Relaxed structures from a DFT study of a proton bound to O at the 180° domain wall on (010) in polar orthorhombic (Pca21) ZrO2

They can include metastable forms and reference structures, such as a clean host or a free molecule. Learned potentials proposed many of the starting structures, and made any amorphous part.

The defect with the wall at one place (HO176Zr88, charge +1), relaxed in r2SCAN+rVV10:
265
Lattice="5.0826 5.2714 0 -5.0826 5.2714 0 0.0003 -0.0006 55.8337" pbc="T T T"
O -1.285 1.58 0.067
O -3.825 6.362 0.065
O 1.257 6.362 0.065
O -1.285 6.851 0.067
Zr 0.021 2.664 1.272
Zr -2.526 5.272 1.272
Zr 2.557 5.272 1.272
Zr 0.021 7.935 1.272
O 1.293 1.642 2.528
O -1.272 3.684 2.533
O -3.813 4.243 2.534
O 1.27 4.243 2.534
O -1.25 6.285 2.531
O 3.833 6.285 2.531
O 1.293 6.913 2.529
O -1.272 8.956 2.533
Zr -2.545 2.661 3.821
Zr 2.538 2.661 3.821
Zr -0.009 5.257 3.82
Zr -0.009 10.528 3.82
O -1.241 1.563 5.003
O -3.782 6.35 5.001
O 1.301 6.35 5.001
O -1.241 6.834 5.004
O -1.168 4.158 5.148
O 3.914 4.158 5.148
O 1.374 3.753 5.151
O 1.374 9.024 5.151
Zr 0.085 2.525 6.294
Zr -2.459 5.383 6.293
Zr 2.624 5.383 6.293
Zr 0.085 7.797 6.294
O -0.721 6.018 7.323
O 4.362 6.018 7.323
O -3.263 7.157 7.324
O 1.82 7.157 7.324
O -0.77 3.397 7.914
O -3.311 4.506 7.914
O 1.771 4.506 7.914
O -0.77 8.668 7.914
Zr -2.515 2.779 8.972
Zr 2.568 2.778 8.972
Zr 0.026 5.124 8.971
Zr 0.026 10.395 8.971
O -1.227 1.432 9.984
O -3.768 6.469 9.984
O 1.315 6.469 9.984
O -1.227 6.703 9.984
O 1.317 3.839 10.337
O -1.225 4.061 10.336
O 3.858 4.061 10.336
O 1.317 9.111 10.337
Zr 0.039 2.477 11.341
Zr -2.503 5.422 11.341
Zr 2.58 5.422 11.341
Zr 0.039 7.748 11.341
O -0.685 5.977 12.354
O 4.398 5.977 12.354
O -3.226 7.192 12.354
O 1.856 7.192 12.354
O -0.678 3.338 13.039
O -3.219 4.558 13.039
O 1.863 4.558 13.039
O -0.678 8.61 13.039
Zr -2.496 2.785 14.035
Zr 2.587 2.785 14.035
Zr 0.045 5.11 14.035
Zr 0.045 10.382 14.035
O -1.222 1.421 15.056
O -3.763 6.472 15.056
O 1.319 6.472 15.056
O -1.222 6.693 15.056
O 1.329 3.828 15.408
O -1.212 4.065 15.408
O 3.87 4.065 15.408
O 1.329 9.1 15.408
Zr 0.037 2.482 16.404
Zr -2.505 5.41 16.405
Zr 2.578 5.41 16.405
Zr 0.037 7.753 16.404
O 1.776 1.859 17.482
O -0.765 6.031 17.482
O 4.318 6.031 17.482
O 1.776 7.13 17.482
O -0.697 3.376 18.067
O -3.238 4.514 18.067
O 1.845 4.514 18.067
O -0.697 8.647 18.067
Zr -2.431 2.736 19.082
Zr 0.108 5.15 19.081
Zr -2.431 8.008 19.082
Zr 0.108 10.422 19.081
O -1.154 1.507 20.245
O -3.695 6.377 20.246
O 1.387 6.377 20.246
O -1.154 6.778 20.245
O 1.338 3.701 20.389
O -1.202 4.182 20.391
O 3.88 4.182 20.391
O 1.338 8.973 20.389
Zr 0.031 2.595 21.552
Zr -2.513 5.284 21.553
Zr 2.569 5.284 21.552
Zr 0.032 7.867 21.552
O 1.298 1.582 22.859
O -1.183 3.621 22.87
O -3.725 4.252 22.869
O 1.358 4.252 22.869
O -1.242 6.292 22.858
O 3.84 6.291 22.858
O 1.298 6.854 22.859
O -1.183 8.893 22.87
Zr -2.479 2.608 24.101
Zr -5.023 5.262 24.102
Zr 0.06 5.262 24.102
Zr -2.479 7.879 24.101
O 1.304 3.685 25.327
O -1.236 4.179 25.328
O 3.846 4.18 25.329
O 1.304 8.957 25.327
O -1.364 1.509 25.481
O -3.906 6.356 25.483
O 1.177 6.356 25.482
O -1.365 6.78 25.481
Zr -0.042 2.722 26.582
Zr -2.585 5.141 26.581
Zr 2.497 5.141 26.582
Zr -0.044 7.994 26.582
O -1.773 3.365 27.649
O -4.314 4.495 27.65
O 0.767 4.496 27.649
O -1.774 8.636 27.65
O 0.781 1.857 28.244
O -1.76 6.001 28.243
O 3.324 6.002 28.242
O 0.782 7.128 28.242
Zr -0.003 0.12 29.262
Zr -0.005 5.39 29.261
Zr -2.546 7.739 29.263
Zr 2.536 7.74 29.259
O 1.261 3.813 30.309
O -1.279 4.042 30.313
O 3.803 4.045 30.312
O 1.261 9.085 30.31
O -1.309 1.407 30.662
O 1.234 6.449 30.661
O -3.851 6.45 30.668
O -1.308 6.68 30.663
Zr -0.022 2.762 31.633
Zr -2.558 5.09 31.639
Zr 2.528 5.098 31.63
Zr -0.016 8.034 31.631
O -1.835 3.323 32.682
O 0.718 4.527 32.669
O -1.832 8.602 32.684
O 0.706 9.804 32.683
O 0.678 1.91 33.38
O -1.86 5.956 33.362
O 3.222 5.953 33.373
O 0.688 7.184 33.36
Zr -0.044 0.129 34.327
Zr -0.018 5.404 34.305
Zr -2.593 7.742 34.323
Zr 2.507 7.728 34.352
O -1.286 4.033 35.341
O 1.235 3.825 35.373
O 3.777 4.046 35.381
O 1.241 9.097 35.41
O 1.202 6.456 35.725
O -1.331 6.668 35.711
O -1.329 1.405 35.77
O -3.887 6.437 35.791
Zr -0.047 2.809 36.731
Zr -2.484 5.108 36.677
Zr 2.476 5.104 36.739
Zr -0.077 7.993 36.681
H -4.839 5.386 37.131
O 3.169 3.327 37.723
O -1.926 3.36 37.722
O 0.613 4.594 37.724
O 0.552 9.93 37.7
O -1.897 5.992 38.409
O 0.645 7.27 38.418
O 0.608 1.924 38.453
O 3.18 5.984 38.45
Zr -0.074 5.459 39.45
Zr -2.62 7.77 39.437
Zr 2.476 7.768 39.443
Zr -0.107 0.226 39.598
O 1.178 3.885 40.415
O -1.357 4.076 40.418
O 3.707 4.078 40.444
O 1.174 9.179 40.38
O -1.346 1.437 40.833
O 1.197 6.532 40.795
O -1.346 6.711 40.786
O 1.2 1.276 40.85
Zr -0.069 2.844 41.837
Zr -2.604 5.133 41.824
Zr 2.443 5.13 41.839
Zr -0.079 8.092 41.819
O -1.926 3.356 42.785
O 3.157 3.35 42.793
O 0.612 4.611 42.79
O 0.617 9.878 42.769
O 0.627 1.967 43.515
O -1.901 6.001 43.498
O 3.173 5.995 43.507
O 0.638 7.231 43.496
Zr -0.062 0.185 44.522
Zr -0.064 5.465 44.539
Zr -2.605 7.772 44.531
Zr 2.481 7.771 44.528
O 1.194 3.886 45.482
O -1.348 4.076 45.482
O 3.736 4.076 45.484
O 1.193 9.154 45.477
O -1.328 1.436 45.868
O -3.87 6.518 45.869
O 1.213 6.525 45.87
O -1.328 6.708 45.868
Zr -0.058 2.82 46.883
Zr -2.601 5.134 46.884
Zr 2.485 5.135 46.884
Zr -0.057 8.096 46.885
O -1.893 3.358 47.854
O 3.19 3.359 47.855
O 0.649 4.597 47.855
O 0.65 9.867 47.856
O 0.661 1.954 48.557
O -1.88 6 48.557
O 3.203 6 48.558
O 0.661 7.226 48.558
Zr -0.051 0.179 49.582
Zr -0.051 5.45 49.581
Zr -2.592 7.774 49.581
Zr 2.491 7.774 49.581
O 1.207 3.866 50.563
O -1.334 4.085 50.562
O 3.749 4.085 50.563
O 1.207 9.138 50.563
O -1.317 1.454 50.92
O -3.859 6.498 50.92
O 1.224 6.498 50.92
O -1.318 6.725 50.92
Zr -2.577 5.147 51.949
Zr 2.505 5.147 51.949
Zr -0.035 2.803 51.95
Zr -0.035 8.074 51.95
O -1.79 3.413 52.983
O -4.331 4.537 52.983
O 0.752 4.537 52.983
O -1.79 8.684 52.983
O 0.722 1.909 53.581
O -1.818 6.04 53.58
O 3.264 6.04 53.58
O 0.722 7.181 53.581
Zr -0.083 0.129 54.629
Zr -0.083 5.401 54.629
Zr -2.622 7.815 54.63
Zr 2.461 7.816 54.63
O 1.155 3.764 55.75
O -1.388 4.177 55.746
O 3.695 4.177 55.746
O 1.155 9.036 55.75

The defect with the wall at one place (HO176Zr88, charge +1), relaxed in r2SCAN+rVV10:
265
Lattice="5.0826 5.2714 0 -5.0826 5.2714 0 0.0003 -0.0006 55.8337" pbc="T T T"
O -1.355 1.571 0.074
O -3.897 6.361 0.076
O 1.185 6.361 0.076
O -1.355 6.842 0.072
Zr -0.043 2.679 1.228
Zr -2.579 5.258 1.229
Zr 2.504 5.26 1.23
Zr -0.044 7.948 1.229
O -1.302 3.694 2.54
O -3.84 4.253 2.547
O 1.239 4.254 2.54
O -1.301 8.965 2.542
O 1.165 1.654 2.558
O -1.374 6.293 2.553
O 3.708 6.294 2.556
O 1.166 6.927 2.558
Zr 2.476 2.662 3.777
Zr -0.062 5.29 3.778
Zr 5.023 5.291 3.776
Zr 2.475 7.939 3.778
O -1.301 1.593 5.011
O -3.842 6.362 5.01
O 1.241 6.37 5.011
O -1.301 6.862 5.008
O 1.379 3.77 5.164
O -1.163 4.193 5.167
O 3.923 4.194 5.172
O 1.382 9.036 5.178
Zr 0.055 2.555 6.257
Zr -2.488 5.405 6.267
Zr 2.601 5.414 6.25
Zr 0.051 7.822 6.261
O -0.753 0.781 7.337
O 1.803 1.923 7.314
O -0.745 6.044 7.324
O 1.788 7.185 7.34
O -0.758 3.412 7.924
O 1.79 4.553 7.926
O -0.755 8.687 7.934
O -3.297 4.554 7.954
Zr 2.552 2.827 8.933
Zr 0.043 5.155 8.93
Zr 0.006 10.425 8.948
Zr -2.518 2.805 8.953
O -1.242 1.464 10.016
O -3.787 6.528 9.951
O 1.297 6.513 10.007
O -1.243 6.732 9.969
O -1.205 4.097 10.322
O -3.753 3.894 10.392
O 1.323 3.873 10.354
O 3.858 4.093 10.352
Zr -2.475 5.492 11.192
Zr 2.574 5.455 11.337
Zr 0.024 7.775 11.344
Zr 0.039 2.508 11.35
O -0.691 5.989 12.345
O -3.2 7.197 12.342
O -0.693 0.726 12.386
O 1.844 7.27 12.377
O -0.683 3.336 13.06
O 1.874 4.592 13.06
O -3.146 4.66 13.088
O -0.667 8.638 13.063
H -2.832 5.391 13.649
Zr 0.02 5.107 14.048
Zr -2.509 2.724 14.105
Zr 2.544 2.811 14.056
Zr -0.102 10.383 14.11
O -3.782 6.442 15.001
O -1.258 6.68 15.021
O -1.255 1.399 15.078
O 1.295 6.459 15.065
O 1.264 3.83 15.418
O -1.277 4.047 15.411
O 3.785 4.035 15.45
O 1.258 9.102 15.38
Zr -0.006 7.729 16.433
Zr 0.012 2.471 16.463
Zr -2.536 5.407 16.457
Zr 2.519 5.41 16.48
O 1.834 1.92 17.403
O -0.71 5.95 17.41
O 4.373 5.953 17.42
O 1.825 7.195 17.421
O -0.739 3.328 18.113
O -3.278 4.543 18.114
O 1.794 4.537 18.129
O -0.736 8.593 18.114
Zr -0.027 10.359 19.149
Zr -2.57 2.774 19.156
Zr 2.519 2.772 19.155
Zr -0.031 5.094 19.158
O -1.279 1.396 20.105
O -3.818 6.47 20.101
O 1.262 6.469 20.107
O -1.278 6.666 20.107
O 1.241 3.839 20.493
O -1.3 4.026 20.49
O 3.782 4.023 20.489
O 1.242 9.111 20.491
Zr -0.024 2.451 21.508
Zr -2.567 5.414 21.509
Zr 2.518 5.413 21.509
Zr -0.023 7.723 21.511
O 1.82 1.922 22.472
O -0.722 5.944 22.472
O 4.363 5.942 22.471
O 1.821 7.193 22.473
O -0.737 3.318 23.184
O -3.279 4.548 23.185
O 1.805 4.549 23.186
O -0.738 8.59 23.186
Zr -2.574 2.777 24.208
Zr 2.508 2.777 24.208
Zr -0.033 5.091 24.208
Zr -0.033 10.362 24.209
O -1.288 1.395 25.167
O -3.83 6.474 25.167
O 1.253 6.474 25.167
O -1.288 6.667 25.167
O 1.237 3.841 25.553
O -1.304 4.028 25.552
O 3.778 4.028 25.553
O 1.237 9.112 25.553
Zr -0.032 2.455 26.563
Zr -2.573 5.415 26.562
Zr 2.509 5.415 26.562
Zr -0.032 7.727 26.563
O 1.804 1.918 27.54
O -0.737 5.953 27.54
O 4.345 5.953 27.54
O 1.804 7.19 27.54
O -0.742 3.323 28.242
O -3.284 4.55 28.242
O 1.799 4.549 28.242
O -0.742 8.594 28.242
Zr -2.57 2.775 29.259
Zr 2.513 2.775 29.259
Zr -0.028 5.099 29.26
Zr -0.028 10.37 29.259
O -1.286 1.411 30.247
O -3.828 6.464 30.247
O 1.255 6.464 30.247
O -1.286 6.682 30.247
O 1.244 3.824 30.605
O -1.298 4.051 30.604
O 3.785 4.051 30.604
O 1.244 9.096 30.605
Zr -0.038 2.474 31.628
Zr -2.579 5.403 31.627
Zr 2.504 5.403 31.627
Zr -0.038 7.746 31.628
O 1.716 1.864 32.669
O -0.826 6.014 32.669
O 4.257 6.014 32.669
O 1.716 7.135 32.669
O -0.785 3.369 33.264
O -3.327 4.509 33.264
O 1.755 4.509 33.264
O -0.785 8.64 33.264
Zr -2.521 2.732 34.307
Zr 2.561 2.732 34.307
Zr 0.022 5.149 34.307
Zr 0.022 10.42 34.307
O -1.218 1.511 35.435
O -3.76 6.372 35.433
O 1.323 6.372 35.433
O -1.218 6.782 35.435
O 1.231 3.699 35.584
O -1.311 4.184 35.582
O 3.771 4.184 35.582
O 1.231 8.971 35.584
Zr -0.071 2.609 36.782
Zr -2.609 5.279 36.782
Zr 2.474 5.279 36.782
Zr -0.071 7.88 36.782
O -1.33 3.633 38.049
O -1.33 8.904 38.049
O 1.221 1.592 38.051
O -3.871 4.261 38.05
O 1.212 4.261 38.05
O -1.321 6.302 38.052
O 3.761 6.302 38.052
O 1.221 6.864 38.051
Zr 2.504 2.612 39.331
Zr -0.034 5.288 39.33
Zr 5.049 5.288 39.33
Zr 2.504 7.884 39.331
O 1.205 3.71 40.521
O -1.337 4.194 40.519
O 3.745 4.194 40.519
O 1.205 8.982 40.521
O -1.418 1.52 40.668
O -3.96 6.384 40.666
O 1.123 6.384 40.666
O -1.419 6.792 40.668
Zr -0.123 2.745 41.804
Zr -2.662 5.162 41.804
Zr 2.42 5.162 41.804
Zr -0.123 8.017 41.804
O -1.856 3.386 42.841
O 3.227 3.386 42.841
O 0.685 4.524 42.84
O 0.685 9.796 42.84
O 0.733 1.877 43.431
O -1.809 6.034 43.431
O 3.274 6.034 43.431
O 0.733 7.148 43.431
Zr -0.06 0.148 44.483
Zr -0.06 5.419 44.483
Zr -2.601 7.763 44.484
Zr 2.481 7.763 44.484
O 1.198 3.84 45.501
O -1.344 4.073 45.501
O 3.739 4.073 45.501
O 1.198 9.112 45.501
O -1.35 1.432 45.854
O -3.892 6.481 45.854
O 1.191 6.481 45.854
O -1.35 6.704 45.854
Zr -0.068 2.794 46.852
Zr -2.609 5.121 46.853
Zr 2.474 5.121 46.853
Zr -0.068 8.065 46.852
O -1.883 3.352 47.871
O 3.2 3.351 47.871
O 0.658 4.564 47.87
O 0.658 9.836 47.871
O 0.651 1.934 48.556
O -1.891 5.983 48.556
O 3.192 5.983 48.556
O 0.651 7.206 48.556
Zr -0.069 0.161 49.546
Zr -0.069 5.433 49.546
Zr -2.611 7.757 49.547
Zr 2.471 7.757 49.547
O 1.203 3.85 50.573
O -1.339 4.069 50.573
O 3.744 4.069 50.573
O 1.203 9.122 50.573
O -1.353 1.444 50.925
O -3.894 6.476 50.926
O 1.189 6.476 50.926
O -1.352 6.715 50.925
Zr -0.057 2.788 51.915
Zr -2.597 5.133 51.916
Zr 2.485 5.133 51.916
Zr -0.056 8.06 51.915
O -1.791 3.413 52.999
O 3.291 3.414 52.999
O -4.332 4.508 53
O 0.75 4.508 52.999
O 0.68 1.895 53.584
O -1.862 6.027 53.584
O 3.22 6.026 53.585
O 0.68 7.167 53.584
Zr 2.416 2.533 54.592
Zr -0.122 5.393 54.592
Zr 4.959 5.393 54.593
Zr 2.416 7.805 54.593
O 1.147 3.766 55.76
O -1.394 4.164 55.763
O 3.689 4.164 55.765
O 1.147 9.037 55.765

The defect with the wall at one place (HO176Zr88, charge +1), relaxed in r2SCAN+rVV10:
265
Lattice="5.0826 5.2714 0 -5.0826 5.2714 0 0.0003 -0.0006 55.8337" pbc="T T T"
O -1.296 1.572 0.067
O -3.836 6.359 0.064
O 1.246 6.359 0.064
O -1.296 6.843 0.067
Zr 0.012 2.663 1.258
Zr -2.535 5.262 1.257
Zr 2.547 5.262 1.257
Zr 0.012 7.934 1.258
O 1.264 1.636 2.533
O -1.274 3.679 2.533
O -3.815 4.238 2.533
O 1.267 4.238 2.533
O -1.279 6.28 2.536
O 3.804 6.28 2.536
O 1.264 6.907 2.533
O -1.274 8.95 2.533
Zr -2.556 2.653 3.806
Zr 2.526 2.653 3.806
Zr -0.02 5.255 3.805
Zr 5.062 5.255 3.805
O -1.256 1.559 5.003
O -3.797 6.344 5.001
O 1.286 6.343 5.001
O -1.256 6.83 5.003
O -1.165 4.156 5.149
O 3.917 4.156 5.149
O 1.377 3.746 5.152
O 1.377 9.017 5.152
Zr 0.078 2.521 6.281
Zr -2.466 5.377 6.28
Zr 2.617 5.377 6.28
Zr 0.078 7.793 6.281
O 1.811 1.88 7.323
O -0.729 6.014 7.322
O 4.353 6.014 7.322
O 1.811 7.152 7.323
O -0.768 3.388 7.915
O -3.309 4.505 7.914
O 1.774 4.505 7.914
O -0.768 8.66 7.915
Zr -2.516 2.774 8.96
Zr 2.566 2.774 8.96
Zr 0.025 5.12 8.959
Zr 0.024 10.391 8.959
O -1.233 1.426 9.984
O -3.774 6.465 9.984
O 1.309 6.465 9.984
O -1.233 6.698 9.984
O 1.319 3.833 10.336
O -1.222 4.058 10.336
O 3.861 4.058 10.336
O 1.319 9.105 10.336
Zr 0.037 2.473 11.329
Zr -2.505 5.417 11.33
Zr 2.578 5.417 11.33
Zr 0.037 7.744 11.329
O -0.689 5.974 12.354
O 4.394 5.974 12.354
O -3.231 7.185 12.354
O 1.852 7.185 12.354
O -0.675 3.332 13.038
O -3.216 4.555 13.038
O 1.866 4.555 13.038
O -0.675 8.604 13.038
Zr -2.494 2.78 14.024
Zr 2.589 2.78 14.024
Zr 0.047 5.105 14.023
Zr 0.047 10.377 14.023
O -1.225 1.416 15.056
O -3.766 6.468 15.056
O 1.317 6.468 15.056
O -1.225 6.688 15.056
O 1.334 3.822 15.408
O -1.207 4.062 15.408
O 3.876 4.062 15.408
O 1.335 9.094 15.408
Zr 0.038 2.477 16.393
Zr -2.503 5.405 16.394
Zr 2.579 5.405 16.393
Zr 0.039 7.749 16.393
O 1.772 1.85 17.484
O -0.768 6.03 17.483
O 4.314 6.03 17.484
O 1.773 7.123 17.483
O -0.69 3.371 18.066
O -3.231 4.51 18.067
O 1.851 4.509 18.066
O -0.69 8.643 18.066
Zr -2.426 2.732 19.07
Zr 0.114 5.145 19.07
Zr -2.425 8.005 19.069
Zr 0.114 10.416 19.07
O -1.157 1.501 20.246
O -3.699 6.375 20.248
O 1.385 6.374 20.244
O -1.157 6.772 20.244
O 1.352 3.698 20.39
O -1.188 4.176 20.393
O 3.894 4.177 20.393
O 1.352 8.969 20.391
Zr 0.042 2.586 21.54
Zr -2.504 5.284 21.539
Zr 2.579 5.286 21.539
Zr 0.039 7.857 21.539
O 1.302 1.577 22.861
O -1.151 3.614 22.878
O -3.691 4.248 22.878
O 1.389 4.248 22.874
O -1.236 6.285 22.853
O 3.845 6.285 22.857
O 1.304 6.849 22.854
O -1.15 8.886 22.878
Zr -2.472 2.609 24.086
Zr 0.067 5.248 24.087
Zr -5.012 5.251 24.09
Zr -2.47 7.882 24.089
O 1.312 3.673 25.329
O -1.226 4.176 25.334
O 3.855 4.18 25.333
O 1.311 8.944 25.33
O -1.378 1.51 25.484
O -3.921 6.34 25.495
O 1.165 6.341 25.482
O -1.375 6.782 25.48
Zr -0.047 2.711 26.575
Zr -2.583 5.133 26.579
Zr 2.503 5.146 26.569
Zr -0.042 7.983 26.572
O -1.757 3.37 27.666
O -4.297 4.478 27.669
O 0.799 4.469 27.655
O -1.753 8.65 27.667
O -1.756 6.017 28.225
O 3.322 6.01 28.241
O 0.792 7.117 28.224
O 0.775 1.846 28.252
Zr -0.006 5.381 29.225
Zr -2.58 7.764 29.242
Zr -0.03 0.105 29.251
Zr 2.52 7.744 29.274
O 1.238 3.797 30.325
O -1.282 4.054 30.292
O 3.78 4.068 30.334
O 1.245 9.069 30.361
O 1.195 6.436 30.641
O -1.34 6.681 30.628
O -1.336 1.423 30.687
O -3.896 6.415 30.715
Zr -2.484 5.114 31.617
Zr -0.081 7.983 31.622
Zr -0.05 2.799 31.671
Zr 2.472 5.109 31.678
H -4.84 5.366 32.064
O 0.564 9.922 32.642
O 3.182 3.331 32.669
O -1.914 3.366 32.669
O 0.627 4.586 32.671
O -1.878 5.999 33.34
O 0.663 7.259 33.349
O 0.625 1.918 33.388
O 3.198 5.988 33.381
Zr -0.066 5.455 34.388
Zr -2.613 7.772 34.374
Zr 2.483 7.768 34.381
Zr -0.099 0.224 34.534
O 1.18 9.176 35.318
O 1.184 3.882 35.358
O -1.351 4.077 35.36
O 3.714 4.079 35.385
O 1.203 6.53 35.734
O -1.34 6.711 35.724
O 1.205 1.273 35.789
O -1.34 1.436 35.77
Zr -0.064 2.842 36.776
Zr -2.599 5.132 36.762
Zr 2.448 5.129 36.778
Zr -0.073 8.09 36.756
O 3.163 3.348 37.733
O -1.922 3.354 37.725
O 0.617 4.609 37.731
O 0.622 9.876 37.708
O -1.896 6 38.438
O 3.178 5.993 38.446
O 0.643 7.229 38.435
O 0.632 1.965 38.455
Zr -0.057 0.184 39.46
Zr -0.06 5.464 39.478
Zr -2.601 7.77 39.469
Zr 2.485 7.769 39.466
O 1.198 3.886 40.42
O -1.343 4.073 40.42
O 3.74 4.072 40.422
O 1.197 9.154 40.415
O -1.325 1.432 40.809
O -3.867 6.518 40.81
O 1.216 6.526 40.811
O -1.325 6.704 40.81
Zr -0.056 2.82 41.82
Zr -2.599 5.13 41.821
Zr 2.486 5.131 41.82
Zr -0.055 8.096 41.822
O -1.901 3.35 42.786
O 3.182 3.351 42.788
O 0.641 4.601 42.786
O 0.642 9.871 42.788
O 0.655 1.957 43.502
O -1.886 5.993 43.502
O 3.198 5.993 43.503
O 0.655 7.229 43.502
Zr -0.045 0.183 44.521
Zr -0.045 5.454 44.519
Zr -2.586 7.766 44.519
Zr 2.497 7.766 44.519
O 1.214 3.878 45.482
O -1.327 4.069 45.482
O 3.756 4.07 45.483
O 1.214 9.15 45.483
O -1.314 1.432 45.869
O -3.856 6.516 45.869
O 1.227 6.515 45.868
O -1.314 6.703 45.868
Zr -0.042 2.817 46.874
Zr -2.583 5.129 46.873
Zr 2.499 5.129 46.873
Zr -0.042 8.088 46.874
O -1.876 3.355 47.856
O 3.206 3.355 47.856
O -4.417 4.59 47.856
O 0.665 4.59 47.856
O 0.67 1.951 48.558
O -1.871 5.993 48.558
O 3.211 5.993 48.558
O 0.67 7.222 48.558
Zr -0.042 0.174 49.571
Zr -0.042 5.446 49.571
Zr -2.583 7.768 49.57
Zr 2.5 7.768 49.57
O 1.22 3.862 50.563
O -1.322 4.079 50.562
O 3.761 4.079 50.563
O 1.22 9.133 50.563
O -1.314 1.449 50.92
O -3.855 6.492 50.92
O 1.228 6.492 50.92
O -1.314 6.72 50.92
Zr -0.028 2.798 51.938
Zr -2.57 5.141 51.937
Zr 2.513 5.141 51.937
Zr -0.028 8.069 51.938
O -1.78 3.41 52.985
O -4.321 4.529 52.984
O 0.762 4.529 52.984
O -1.78 8.681 52.985
O 0.719 1.905 53.58
O -1.821 6.033 53.58
O 3.261 6.033 53.58
O 0.719 7.176 53.58
Zr -0.085 0.124 54.617
Zr -0.085 5.395 54.617
Zr -2.624 7.809 54.617
Zr 2.459 7.809 54.617
O -1.381 4.169 55.748
O 3.702 4.169 55.748
O 1.161 3.761 55.752
O 1.161 9.033 55.752
